Relaxed structures from a DFT study of interstitial C at the coincidence interface of Pnma NiSi(010) with two sheets of graphene

They can include metastable forms and reference structures, such as a clean host or a free molecule. Learned potentials proposed many of the starting structures, and made any amorphous part.

A slab (C85Ni65Si65), relaxed in r2SCAN+rVV10 with the first 58 atoms held:
215
Lattice="5.0979 5.5565 0 -10.1958 11.1131 0 0 0 31.92" pbc="T T F"
C -0.594 2.065 9.863
C 0.781 2.507 9.867
C -1.647 3.036 9.866
C 1.106 3.917 9.866
C -1.322 4.446 9.875
C 2.48 4.359 9.868
C 0.053 4.889 9.871
C -3.749 4.976 9.891
C -2.375 5.417 9.891
C 2.805 5.77 9.868
C -4.802 5.947 9.9
C 4.179 6.213 9.862
C 0.378 6.3 9.873
C 1.752 6.742 9.866
C -2.049 6.828 9.9
C -0.675 7.27 9.892
C -4.477 7.357 9.908
C -3.103 7.799 9.903
C -6.905 7.886 9.902
C 2.077 8.152 9.867
C -5.531 8.328 9.909
C -0.35 8.68 9.893
C -7.959 8.858 9.888
C 1.024 9.122 9.882
C -2.778 9.209 9.908
C -5.206 9.739 9.904
C -1.403 9.651 9.904
C -3.831 10.181 9.909
C -7.634 10.268 9.876
C -6.26 10.71 9.884
C -1.078 11.061 9.904
C -8.687 11.239 9.863
C -3.506 11.59 9.909
C -2.132 12.033 9.91
C -5.935 12.12 9.878
C -8.362 12.648 9.864
C -4.56 12.562 9.895
C -6.988 13.09 9.866
C -4.235 13.972 9.882
C -6.663 14.5 9.867
C -5.289 14.943 9.87
C -4.963 16.354 9.863
Si -2.741 3.088 13.341
Si 2.358 3.109 13.333
Si -0.199 5.089 13.341
Si -2.754 8.647 13.346
Si -7.851 8.66 13.332
Si -5.306 10.656 13.338
Si -0.206 10.655 13.345
Si -5.287 16.213 13.329
Ni 0.627 1.664 13.402
Ni -1.927 6.532 13.411
Ni 3.173 6.527 13.409
Ni -4.482 7.213 13.417
Ni 0.625 7.204 13.419
Ni -7.029 12.102 13.413
Ni -1.935 12.096 13.412
Ni -4.481 12.772 13.406
C -0.79 3.961 4.918
C -0.215 3.426 6.207
C -1.358 4.494 6.208
C 1.161 3.924 6.444
C -2.734 3.995 6.449
C 1.449 5.315 6.447
C 2.076 8.161 6.449
C 0.47 1.071 6.519
C -0.589 2.011 6.451
C 2.186 2.941 6.513
C 3.873 4.789 6.527
C -3.758 4.978 6.523
C 2.821 5.761 6.489
C -0.984 5.908 6.457
C 0.376 6.311 6.453
C -3.424 6.392 6.527
C -2.042 6.848 6.529
C 3.149 7.165 6.45
C -4.469 7.357 6.549
C 0.705 7.715 6.494
C -0.348 8.687 6.537
C -7.622 10.261 6.549
C -7.3 11.675 6.539
C -5.922 12.117 6.549
C -8.345 12.64 6.516
C -6.641 14.494 6.542
C -4.949 16.338 6.544
C -5.846 6.915 6.556
C -6.896 7.886 6.556
C -1.721 8.251 6.555
C -4.146 8.771 6.557
C -2.775 9.218 6.563
C -6.573 9.294 6.553
C -5.196 9.738 6.555
C -8.993 9.815 6.552
C -0.029 10.095 6.552
C -2.451 10.623 6.562
C -4.872 11.147 6.554
C -1.077 11.067 6.562
C -3.5 11.591 6.557
C -3.171 12.997 6.555
C -5.593 13.521 6.551
C -4.22 13.966 6.553
Si -0.929 2.232 14.947
Si -3.486 5.944 14.945
Si -6.044 7.806 14.944
Si -0.936 7.796 14.945
Si -3.491 11.515 14.947
Si -6.035 13.361 14.949
Ni 0.73 3.763 14.956
Ni -1.822 4.418 14.961
Ni 3.283 4.428 14.96
Si 1.618 5.945 14.951
Ni -4.379 9.329 14.954
Ni 0.728 9.318 14.954
Ni -6.929 9.99 14.956
Ni -1.83 9.982 14.956
Si -8.587 11.522 14.952
Ni -4.372 14.89 14.956
Ni 0.647 1.666 16.65
Si -2.769 3.155 16.609
Si 2.327 3.178 16.619
Si -0.218 5.013 16.616
Ni -1.902 6.523 16.632
Ni 3.2 6.529 16.646
Ni -4.461 7.213 16.634
Ni 0.646 7.206 16.639
Si -7.878 8.737 16.613
Si -2.778 8.713 16.599
Si -5.331 10.593 16.604
Si -0.229 10.579 16.602
Ni -7.003 12.102 16.648
Ni -1.907 12.096 16.635
Ni -4.458 12.784 16.641
Si -5.314 16.142 16.62
Si -0.947 2.244 18.304
Ni 0.736 3.753 18.305
Ni -1.82 4.422 18.282
Ni 3.288 4.441 18.302
Si -3.511 5.921 18.27
Si 1.599 5.936 18.295
Si -6.062 7.825 18.277
Si -0.961 7.799 18.279
Ni -4.371 9.322 18.271
Ni 0.728 9.302 18.276
Ni -6.919 10.007 18.29
Ni -1.827 9.986 18.267
Si -8.6 11.518 18.311
Si -3.507 11.503 18.279
Si -6.053 13.379 18.297
Ni -4.364 14.889 18.302
Si -2.776 3.155 19.947
Ni -1.926 6.514 19.924
Ni -4.467 7.202 19.918
Ni 0.633 7.204 19.938
Si -2.788 8.698 19.915
Si -5.313 10.602 19.941
Si -0.238 10.572 19.93
Ni -1.912 12.101 19.918
Ni -4.452 12.789 19.937
Ni 0.648 1.664 19.984
Si 2.341 3.181 19.98
Si -0.235 5.019 19.955
Ni 3.196 6.535 19.966
Si -7.866 8.744 19.964
Ni -6.996 12.114 19.968
Si -5.316 16.147 19.982
Ni -1.859 9.97 21.549
Ni 0.728 3.749 21.605
Ni -1.85 4.424 21.608
Si -3.545 5.929 21.614
Si 1.604 5.965 21.627
Si -6.026 7.831 21.577
Si -0.994 7.774 21.6
Ni -4.361 9.326 21.598
Ni 0.708 9.282 21.585
Ni -6.892 10.025 21.615
Si -3.496 11.536 21.622
Ni -4.359 14.898 21.634
Si -0.974 2.245 21.666
Ni 3.274 4.455 21.659
Si -8.575 11.529 21.669
Si -6.012 13.364 21.659
Si -0.227 5.041 23.235
Ni -1.975 6.501 23.245
Ni 0.599 7.229 23.229
Si -2.78 8.665 23.24
Si -0.38 10.499 23.186
Ni -1.9 12.158 23.174
Ni 0.645 1.647 23.335
Si 2.316 3.157 23.31
Ni -4.481 7.15 23.328
Si -7.826 8.737 23.29
Si -5.261 10.594 23.283
Ni -6.954 12.119 23.335
Ni -4.406 12.8 23.282
Si -5.342 16.171 23.326
Si -2.844 3.254 23.376
Ni 3.155 6.615 23.367
Ni 0.755 3.78 24.804
Ni 3.236 4.52 24.806
Ni 0.432 9.204 24.794
Ni -4.295 14.888 24.818
Si -0.994 2.424 24.91
Ni -1.724 4.612 24.893
Si -3.63 5.712 24.936
Ni -4.191 9.377 24.876
Ni -6.847 9.981 24.856
Si -8.573 11.422 24.935
Si 1.467 5.921 24.994
Si -6.007 7.939 25.008
Si -6.118 13.6 24.983
Si -3.062 11.465 25.097
Si -0.736 6.993 25.202
Ni -0.796 11.303 25.295
Ni -5.205 11.665 25.323
Si -1.831 9.234 25.432

A slab (C85Ni65Si65), relaxed in r2SCAN+rVV10 with the first 58 atoms held:
215
Lattice="5.0979 5.5565 0 -10.1958 11.1131 0 0 0 31.92" pbc="T T F"
C -0.594 2.065 9.863
C 0.781 2.507 9.867
C -1.647 3.036 9.866
C 1.106 3.917 9.866
C -1.322 4.446 9.875
C 2.48 4.359 9.868
C 0.053 4.889 9.871
C -3.749 4.976 9.891
C -2.375 5.417 9.891
C 2.805 5.77 9.868
C -4.802 5.947 9.9
C 4.179 6.213 9.862
C 0.378 6.3 9.873
C 1.752 6.742 9.866
C -2.049 6.828 9.9
C -0.675 7.27 9.892
C -4.477 7.357 9.908
C -3.103 7.799 9.903
C -6.905 7.886 9.902
C 2.077 8.152 9.867
C -5.531 8.328 9.909
C -0.35 8.68 9.893
C -7.959 8.858 9.888
C 1.024 9.122 9.882
C -2.778 9.209 9.908
C -5.206 9.739 9.904
C -1.403 9.651 9.904
C -3.831 10.181 9.909
C -7.634 10.268 9.876
C -6.26 10.71 9.884
C -1.078 11.061 9.904
C -8.687 11.239 9.863
C -3.506 11.59 9.909
C -2.132 12.033 9.91
C -5.935 12.12 9.878
C -8.362 12.648 9.864
C -4.56 12.562 9.895
C -6.988 13.09 9.866
C -4.235 13.972 9.882
C -6.663 14.5 9.867
C -5.289 14.943 9.87
C -4.963 16.354 9.863
Si -2.741 3.088 13.341
Si 2.358 3.109 13.333
Si -0.199 5.089 13.341
Si -2.754 8.647 13.346
Si -7.851 8.66 13.332
Si -5.306 10.656 13.338
Si -0.206 10.655 13.345
Si -5.287 16.213 13.329
Ni 0.627 1.664 13.402
Ni -1.927 6.532 13.411
Ni 3.173 6.527 13.409
Ni -4.482 7.213 13.417
Ni 0.625 7.204 13.419
Ni -7.029 12.102 13.413
Ni -1.935 12.096 13.412
Ni -4.481 12.772 13.406
C -1.314 4.372 5.575
C -0.599 1.977 6.443
C -0.314 3.451 6.42
C 1.127 3.859 6.442
C -2.618 3.954 6.421
C -3.748 4.925 6.446
C 1.454 5.257 6.443
C -1.006 5.71 6.42
C 0.412 6.218 6.431
C -2.064 6.759 6.447
C 3.137 7.09 6.443
C 0.726 7.62 6.434
C 2.095 8.051 6.432
C 0.452 1.033 6.467
C 2.153 2.888 6.467
C 3.87 4.721 6.476
C 2.823 5.688 6.457
C -3.431 6.326 6.463
C -5.852 6.845 6.502
C -4.483 7.296 6.492
C -6.907 7.819 6.515
C -1.714 8.151 6.463
C -0.341 8.605 6.452
C -4.149 8.703 6.502
C -2.775 9.137 6.492
C -6.58 9.231 6.515
C -5.204 9.674 6.514
C -0.004 10.015 6.463
C -7.631 10.199 6.509
C -2.446 10.547 6.502
C -1.072 10.994 6.492
C -4.879 11.082 6.515
C -3.502 11.521 6.515
C -7.312 11.616 6.5
C -5.931 12.053 6.509
C -8.359 12.581 6.479
C -3.179 12.932 6.516
C -5.608 13.462 6.503
C -4.233 13.904 6.51
C -6.656 14.432 6.485
C -3.907 15.314 6.503
C -4.959 16.282 6.485
C -1.313 4.373 7.131
Si -0.929 2.232 14.947
Si -3.486 5.944 14.945
Si -6.044 7.806 14.944
Si -0.936 7.796 14.945
Si -3.491 11.515 14.947
Si -6.035 13.361 14.949
Ni 0.73 3.763 14.956
Ni -1.822 4.418 14.961
Ni 3.283 4.428 14.961
Si 1.618 5.945 14.952
Ni -4.38 9.329 14.954
Ni 0.728 9.318 14.954
Ni -6.929 9.99 14.956
Ni -1.83 9.982 14.956
Si -8.587 11.522 14.952
Ni -4.372 14.89 14.956
Ni 0.646 1.666 16.65
Si -2.769 3.155 16.609
Si 2.327 3.178 16.619
Si -0.218 5.013 16.616
Ni -1.902 6.523 16.631
Ni 3.2 6.529 16.647
Ni -4.461 7.213 16.634
Ni 0.646 7.206 16.639
Si -7.878 8.737 16.613
Si -2.778 8.713 16.599
Si -5.331 10.593 16.605
Si -0.229 10.579 16.602
Ni -7.004 12.102 16.648
Ni -1.907 12.096 16.635
Ni -4.458 12.784 16.641
Si -5.314 16.142 16.62
Si -0.947 2.244 18.304
Ni 0.736 3.753 18.305
Ni -1.82 4.422 18.282
Ni 3.288 4.441 18.303
Si -3.511 5.921 18.27
Si 1.599 5.936 18.295
Si -6.062 7.825 18.278
Si -0.961 7.799 18.279
Ni -4.372 9.322 18.271
Ni 0.728 9.302 18.276
Ni -6.919 10.007 18.29
Ni -1.827 9.986 18.268
Si -8.6 11.518 18.311
Si -3.507 11.503 18.28
Si -6.053 13.379 18.298
Ni -4.364 14.889 18.302
Si -2.776 3.155 19.947
Ni -1.926 6.514 19.924
Ni -4.468 7.202 19.919
Ni 0.632 7.204 19.938
Si -2.788 8.698 19.915
Si -5.313 10.602 19.942
Si -0.238 10.572 19.93
Ni -1.912 12.101 19.918
Ni -4.452 12.789 19.937
Ni 0.648 1.664 19.984
Si 2.341 3.181 19.98
Si -0.235 5.019 19.955
Ni 3.196 6.535 19.966
Si -7.866 8.744 19.964
Ni -6.996 12.114 19.968
Si -5.316 16.147 19.982
Ni -1.859 9.97 21.549
Ni 0.728 3.749 21.605
Ni -1.85 4.424 21.608
Si -3.545 5.929 21.615
Si 1.604 5.965 21.627
Si -6.026 7.831 21.577
Si -0.994 7.774 21.601
Ni -4.361 9.326 21.598
Ni 0.708 9.282 21.585
Ni -6.892 10.025 21.616
Si -3.497 11.536 21.623
Ni -4.359 14.898 21.634
Si -0.974 2.245 21.667
Ni 3.274 4.455 21.659
Si -8.575 11.529 21.669
Si -6.012 13.364 21.659
Si -0.227 5.041 23.235
Ni -1.975 6.501 23.246
Ni 0.599 7.229 23.229
Si -2.78 8.665 23.24
Si -0.381 10.499 23.186
Ni -1.9 12.158 23.174
Ni 0.645 1.647 23.335
Si 2.316 3.157 23.31
Ni -4.481 7.15 23.328
Si -7.826 8.737 23.29
Si -5.261 10.594 23.283
Ni -6.954 12.119 23.335
Ni -4.406 12.8 23.283
Si -5.342 16.171 23.326
Si -2.844 3.255 23.376
Ni 3.155 6.615 23.368
Ni 0.755 3.781 24.804
Ni 3.236 4.52 24.806
Ni 0.431 9.204 24.794
Ni -4.295 14.888 24.818
Si -0.994 2.424 24.91
Ni -1.724 4.612 24.893
Si -3.631 5.712 24.936
Ni -4.19 9.377 24.876
Ni -6.847 9.981 24.856
Si -8.573 11.422 24.936
Si 1.467 5.922 24.995
Si -6.007 7.939 25.009
Si -6.118 13.6 24.983
Si -3.062 11.465 25.097
Si -0.736 6.993 25.202
Ni -0.797 11.303 25.295
Ni -5.206 11.665 25.323
Si -1.832 9.233 25.433

A slab (C84Ni65Si65), relaxed in r2SCAN+rVV10 with the first 58 atoms held:
214
Lattice="5.0979 5.5565 0 -10.1958 11.1131 0 0 0 31.92" pbc="T T F"
C -0.594 2.065 9.863
C 0.781 2.507 9.867
C -1.647 3.036 9.866
C 1.106 3.917 9.866
C -1.322 4.446 9.875
C 2.48 4.359 9.868
C 0.053 4.889 9.871
C -3.749 4.976 9.891
C -2.375 5.417 9.891
C 2.805 5.77 9.868
C -4.802 5.947 9.9
C 4.179 6.213 9.862
C 0.378 6.3 9.873
C 1.752 6.742 9.866
C -2.049 6.828 9.9
C -0.675 7.27 9.892
C -4.477 7.357 9.908
C -3.103 7.799 9.903
C -6.905 7.886 9.902
C 2.077 8.152 9.867
C -5.531 8.328 9.909
C -0.35 8.68 9.893
C -7.959 8.858 9.888
C 1.024 9.122 9.882
C -2.778 9.209 9.908
C -5.206 9.739 9.904
C -1.403 9.651 9.904
C -3.831 10.181 9.909
C -7.634 10.268 9.876
C -6.26 10.71 9.884
C -1.078 11.061 9.904
C -8.687 11.239 9.863
C -3.506 11.59 9.909
C -2.132 12.033 9.91
C -5.935 12.12 9.878
C -8.362 12.648 9.864
C -4.56 12.562 9.895
C -6.988 13.09 9.866
C -4.235 13.972 9.882
C -6.663 14.5 9.867
C -5.289 14.943 9.87
C -4.963 16.354 9.863
Si -2.741 3.088 13.341
Si 2.358 3.109 13.333
Si -0.199 5.089 13.341
Si -2.754 8.647 13.346
Si -7.851 8.66 13.332
Si -5.306 10.656 13.338
Si -0.206 10.655 13.345
Si -5.287 16.213 13.329
Ni 0.627 1.664 13.402
Ni -1.927 6.532 13.411
Ni 3.173 6.527 13.409
Ni -4.482 7.213 13.417
Ni 0.625 7.204 13.419
Ni -7.029 12.102 13.413
Ni -1.935 12.096 13.412
Ni -4.481 12.772 13.406
C 0.519 1.084 6.509
C -0.534 2.057 6.509
C 2.218 2.936 6.509
C -0.209 3.465 6.51
C 1.165 3.909 6.509
C -2.637 3.994 6.516
C -1.263 4.438 6.514
C 3.918 4.788 6.51
C -3.69 4.967 6.522
C 1.49 5.317 6.51
C -0.938 5.846 6.516
C 2.864 5.761 6.509
C 0.436 6.29 6.514
C -3.365 6.376 6.525
C -1.991 6.819 6.522
C -5.793 6.905 6.528
C 3.189 7.169 6.51
C -4.419 7.349 6.528
C 0.762 7.699 6.516
C -6.846 7.878 6.526
C 2.136 8.143 6.514
C -1.666 8.228 6.525
C -0.292 8.672 6.522
C -4.093 8.757 6.528
C -2.719 9.201 6.528
C -6.521 9.286 6.524
C -5.147 9.73 6.527
C -8.949 9.815 6.515
C 0.034 10.08 6.524
C -7.575 10.259 6.519
C -2.394 10.609 6.528
C -4.822 11.138 6.524
C -1.02 11.053 6.528
C -3.448 11.582 6.527
C -7.249 11.668 6.515
C -5.875 12.111 6.519
C -8.303 12.641 6.511
C -3.122 12.991 6.524
C -5.55 13.52 6.516
C -4.176 13.964 6.519
C -6.604 14.493 6.511
C -4.904 16.345 6.511
Si -0.929 2.232 14.947
Si -3.485 5.944 14.945
Si -6.044 7.806 14.944
Si -0.935 7.795 14.945
Si -3.491 11.514 14.947
Si -6.035 13.361 14.949
Ni 0.73 3.763 14.956
Ni -1.823 4.418 14.961
Ni 3.283 4.428 14.96
Si 1.618 5.945 14.951
Ni -4.379 9.329 14.954
Ni 0.728 9.318 14.954
Ni -6.929 9.989 14.956
Ni -1.83 9.982 14.956
Si -8.587 11.522 14.952
Ni -4.372 14.89 14.956
Ni 0.647 1.665 16.65
Si -2.769 3.154 16.609
Si 2.327 3.178 16.619
Si -0.218 5.013 16.616
Ni -1.902 6.523 16.632
Ni 3.2 6.528 16.646
Ni -4.461 7.213 16.634
Ni 0.646 7.205 16.639
Si -7.878 8.736 16.613
Si -2.778 8.713 16.599
Si -5.331 10.593 16.605
Si -0.229 10.579 16.602
Ni -7.003 12.101 16.648
Ni -1.907 12.095 16.635
Ni -4.458 12.783 16.641
Si -5.314 16.142 16.62
Si -0.947 2.244 18.304
Ni 0.737 3.753 18.305
Ni -1.82 4.422 18.282
Ni 3.288 4.44 18.302
Si -3.511 5.921 18.27
Si 1.6 5.935 18.295
Si -6.062 7.824 18.278
Si -0.961 7.798 18.279
Ni -4.371 9.321 18.271
Ni 0.728 9.301 18.276
Ni -6.919 10.006 18.29
Ni -1.827 9.986 18.268
Si -8.6 11.517 18.311
Si -3.507 11.502 18.28
Si -6.053 13.378 18.298
Ni -4.364 14.889 18.302
Si -2.776 3.154 19.947
Ni -1.926 6.513 19.924
Ni -4.467 7.201 19.919
Ni 0.633 7.203 19.938
Si -2.788 8.697 19.915
Si -5.313 10.601 19.942
Si -0.238 10.572 19.93
Ni -1.911 12.1 19.918
Ni -4.452 12.789 19.937
Ni 0.649 1.663 19.984
Si 2.341 3.18 19.98
Si -0.234 5.018 19.955
Ni 3.196 6.534 19.966
Si -7.866 8.743 19.964
Ni -6.995 12.113 19.968
Si -5.316 16.147 19.982
Ni -1.859 9.97 21.549
Ni 0.728 3.748 21.605
Ni -1.85 4.423 21.608
Si -3.545 5.928 21.614
Si 1.604 5.964 21.627
Si -6.026 7.83 21.577
Si -0.994 7.773 21.601
Ni -4.36 9.325 21.598
Ni 0.708 9.281 21.585
Ni -6.892 10.025 21.616
Si -3.496 11.535 21.623
Ni -4.358 14.897 21.634
Si -0.974 2.244 21.667
Ni 3.275 4.454 21.659
Si -8.575 11.528 21.669
Si -6.012 13.363 21.659
Si -0.227 5.04 23.235
Ni -1.975 6.5 23.245
Ni 0.6 7.228 23.229
Si -2.78 8.664 23.24
Si -0.38 10.498 23.186
Ni -1.9 12.157 23.174
Ni 0.645 1.646 23.335
Si 2.316 3.156 23.31
Ni -4.481 7.148 23.328
Si -7.825 8.736 23.29
Si -5.261 10.593 23.283
Ni -6.954 12.118 23.335
Ni -4.405 12.799 23.283
Si -5.341 16.17 23.326
Si -2.844 3.254 23.376
Ni 3.155 6.614 23.368
Ni 0.755 3.78 24.804
Ni 3.237 4.519 24.806
Ni 0.431 9.202 24.794
Ni -4.295 14.887 24.818
Si -0.994 2.423 24.91
Ni -1.723 4.612 24.893
Si -3.631 5.71 24.936
Ni -4.19 9.376 24.876
Ni -6.847 9.98 24.856
Si -8.573 11.421 24.936
Si 1.467 5.921 24.994
Si -6.007 7.937 25.009
Si -6.117 13.599 24.983
Si -3.062 11.464 25.097
Si -0.736 6.991 25.202
Ni -0.797 11.302 25.295
Ni -5.206 11.664 25.323
Si -1.832 9.232 25.433

A slab (C85Ni65Si65), relaxed in r2SCAN+rVV10 with the first 58 atoms held:
215
Lattice="5.0979 5.5565 0 -10.1958 11.1131 0 0 0 31.92" pbc="T T F"
C -0.594 2.065 9.863
C 0.781 2.507 9.867
C -1.647 3.036 9.866
C 1.106 3.917 9.866
C -1.322 4.446 9.875
C 2.48 4.359 9.868
C 0.053 4.889 9.871
C -3.749 4.976 9.891
C -2.375 5.417 9.891
C 2.805 5.77 9.868
C -4.802 5.947 9.9
C 4.179 6.213 9.862
C 0.378 6.3 9.873
C 1.752 6.742 9.866
C -2.049 6.828 9.9
C -0.675 7.27 9.892
C -4.477 7.357 9.908
C -3.103 7.799 9.903
C -6.905 7.886 9.902
C 2.077 8.152 9.867
C -5.531 8.328 9.909
C -0.35 8.68 9.893
C -7.959 8.858 9.888
C 1.024 9.122 9.882
C -2.778 9.209 9.908
C -5.206 9.739 9.904
C -1.403 9.651 9.904
C -3.831 10.181 9.909
C -7.634 10.268 9.876
C -6.26 10.71 9.884
C -1.078 11.061 9.904
C -8.687 11.239 9.863
C -3.506 11.59 9.909
C -2.132 12.033 9.91
C -5.935 12.12 9.878
C -8.362 12.648 9.864
C -4.56 12.562 9.895
C -6.988 13.09 9.866
C -4.235 13.972 9.882
C -6.663 14.5 9.867
C -5.289 14.943 9.87
C -4.963 16.354 9.863
Si -2.741 3.088 13.341
Si 2.358 3.109 13.333
Si -0.199 5.089 13.341
Si -2.754 8.647 13.346
Si -7.851 8.66 13.332
Si -5.306 10.656 13.338
Si -0.206 10.655 13.345
Si -5.287 16.213 13.329
Ni 0.627 1.664 13.402
Ni -1.927 6.532 13.411
Ni 3.173 6.527 13.409
Ni -4.482 7.213 13.417
Ni 0.625 7.204 13.419
Ni -7.029 12.102 13.413
Ni -1.935 12.096 13.412
Ni -4.481 12.772 13.406
C -5.906 6.77 5.575
C -2.441 5.286 6.445
C -4.907 5.848 6.404
C -3.468 6.258 6.426
C -3.14 7.655 6.429
C -5.599 8.109 6.402
C -1.772 8.086 6.44
C -4.182 8.617 6.417
C 0.956 8.988 6.445
C -6.657 9.158 6.424
C -1.457 9.489 6.428
C -0.095 9.932 6.425
C -3.868 10.019 6.418
C -2.499 10.45 6.416
C -6.308 10.55 6.435
C -4.934 11.004 6.428
C -2.114 11.908 6.402
C -4.597 12.414 6.435
C -3.242 12.879 6.424
C -2.926 14.281 6.436
C 0.399 0.959 6.47
C 0.723 2.367 6.472
C 2.101 2.807 6.471
C -1.71 2.901 6.465
C -0.329 3.338 6.47
C -2.757 3.867 6.452
C 2.423 4.217 6.473
C -0.006 4.747 6.469
C 3.794 4.661 6.471
C 1.369 5.19 6.472
C -1.054 5.717 6.459
C 4.12 6.073 6.472
C 1.695 6.599 6.468
C 3.069 7.042 6.47
C -0.723 7.119 6.454
C 0.643 7.567 6.458
C -8.742 11.101 6.461
C -7.368 11.536 6.454
C -7.04 12.945 6.461
C -5.665 13.392 6.455
C -5.348 14.8 6.461
C -3.978 15.251 6.455
C -5.908 6.771 7.13
Si -0.929 2.232 14.947
Si -3.485 5.944 14.945
Si -6.044 7.806 14.944
Si -0.936 7.795 14.945
Si -3.491 11.515 14.947
Si -6.035 13.361 14.949
Ni 0.73 3.763 14.956
Ni -1.822 4.418 14.961
Ni 3.283 4.428 14.96
Si 1.618 5.945 14.952
Ni -4.379 9.329 14.954
Ni 0.728 9.318 14.954
Ni -6.929 9.99 14.956
Ni -1.83 9.982 14.956
Si -8.587 11.522 14.952
Ni -4.372 14.89 14.956
Ni 0.647 1.666 16.65
Si -2.769 3.154 16.609
Si 2.327 3.178 16.619
Si -0.218 5.013 16.616
Ni -1.902 6.523 16.632
Ni 3.2 6.529 16.646
Ni -4.461 7.213 16.634
Ni 0.646 7.206 16.639
Si -7.878 8.737 16.613
Si -2.778 8.713 16.599
Si -5.331 10.593 16.604
Si -0.229 10.579 16.602
Ni -7.003 12.102 16.648
Ni -1.907 12.096 16.635
Ni -4.458 12.784 16.641
Si -5.314 16.142 16.62
Si -0.947 2.244 18.304
Ni 0.736 3.753 18.305
Ni -1.82 4.422 18.282
Ni 3.288 4.441 18.302
Si -3.511 5.921 18.27
Si 1.599 5.936 18.295
Si -6.062 7.825 18.277
Si -0.961 7.799 18.279
Ni -4.372 9.322 18.271
Ni 0.728 9.302 18.276
Ni -6.919 10.007 18.29
Ni -1.827 9.986 18.267
Si -8.6 11.518 18.311
Si -3.507 11.503 18.279
Si -6.053 13.379 18.297
Ni -4.364 14.889 18.302
Si -2.776 3.155 19.947
Ni -1.926 6.514 19.924
Ni -4.468 7.202 19.918
Ni 0.633 7.204 19.938
Si -2.788 8.698 19.915
Si -5.313 10.601 19.941
Si -0.238 10.572 19.93
Ni -1.912 12.101 19.918
Ni -4.452 12.789 19.937
Ni 0.648 1.664 19.984
Si 2.341 3.181 19.98
Si -0.235 5.018 19.955
Ni 3.196 6.535 19.966
Si -7.866 8.744 19.964
Ni -6.996 12.114 19.968
Si -5.316 16.147 19.982
Ni -1.859 9.97 21.549
Ni 0.728 3.749 21.605
Ni -1.85 4.424 21.608
Si -3.546 5.929 21.614
Si 1.604 5.965 21.627
Si -6.026 7.831 21.577
Si -0.994 7.774 21.601
Ni -4.361 9.326 21.598
Ni 0.708 9.282 21.585
Ni -6.892 10.025 21.615
Si -3.497 11.536 21.623
Ni -4.359 14.898 21.634
Si -0.974 2.245 21.666
Ni 3.274 4.455 21.659
Si -8.575 11.529 21.669
Si -6.012 13.364 21.659
Si -0.227 5.041 23.235
Ni -1.975 6.501 23.245
Ni 0.599 7.229 23.229
Si -2.78 8.665 23.24
Si -0.38 10.499 23.186
Ni -1.9 12.158 23.174
Ni 0.645 1.647 23.335
Si 2.316 3.157 23.31
Ni -4.481 7.149 23.328
Si -7.826 8.737 23.29
Si -5.261 10.594 23.283
Ni -6.954 12.119 23.335
Ni -4.406 12.8 23.282
Si -5.342 16.171 23.326
Si -2.844 3.254 23.376
Ni 3.155 6.615 23.368
Ni 0.755 3.78 24.804
Ni 3.236 4.52 24.806
Ni 0.431 9.203 24.794
Ni -4.295 14.888 24.818
Si -0.994 2.424 24.91
Ni -1.724 4.612 24.893
Si -3.631 5.712 24.936
Ni -4.19 9.377 24.876
Ni -6.847 9.981 24.856
Si -8.573 11.422 24.935
Si 1.467 5.921 24.994
Si -6.007 7.938 25.009
Si -6.118 13.6 24.983
Si -3.062 11.465 25.097
Si -0.736 6.993 25.202
Ni -0.797 11.303 25.295
Ni -5.206 11.665 25.323
Si -1.832 9.233 25.432
